Relaxed crystal structures

Pu2Cu17 (R-3m), relaxed in r2SCAN:
{"group": "R-3m", "cell": {"a": 8.516, "c": 12.347}, "sites": [["Pu", "6c", 0, 0, 0.3448], ["Cu", "6c", 0, 0, 0.0977], ["Cu", "9d", 0.5, 0, 0.5], ["Cu", "18f", 0.2916, 0, 0], ["Cu", "18h", 0.1651, 0.8349, 0.179]]}

Pu2Si3 (Fmmm), relaxed in r2SCAN:
{"group": "Fmmm", "cell": {"a": 8.125, "b": 13.872, "c": 7.824}, "sites": [["Pu", "8i", 0, 0, 0.2514], ["Pu", "8f", 0.25, 0.25, 0.25], ["Si", "8h", 0, 0.1688, 0], ["Si", "16o", 0.2519, 0.0846, 0]]}
